Relaxed crystal structures

Ag2CdSiSe2S2 (Pc), relaxed in HSE06:
{"group": "Pn", "cell": {"a": 8.157, "b": 7.006, "c": 6.786, "beta": 90.71}, "sites": [["Ag", "2a", 0.25, 0.3339, 0], ["Ag", "2a", -0.0046, 0.8427, -0.0456], ["Cd", "2a", 0.7358, 0.3211, -0.0194], ["Si", "2a", 0.4913, 0.8111, -0.0381], ["S", "2a", 0.2107, 0.3286, 0.3683], ["S", "2a", 0.773, 0.326, 0.357], ["Se", "2a", -0.0136, 0.8824, 0.3481], ["Se", "2a", 0.4959, 0.8098, 0.2976]]}
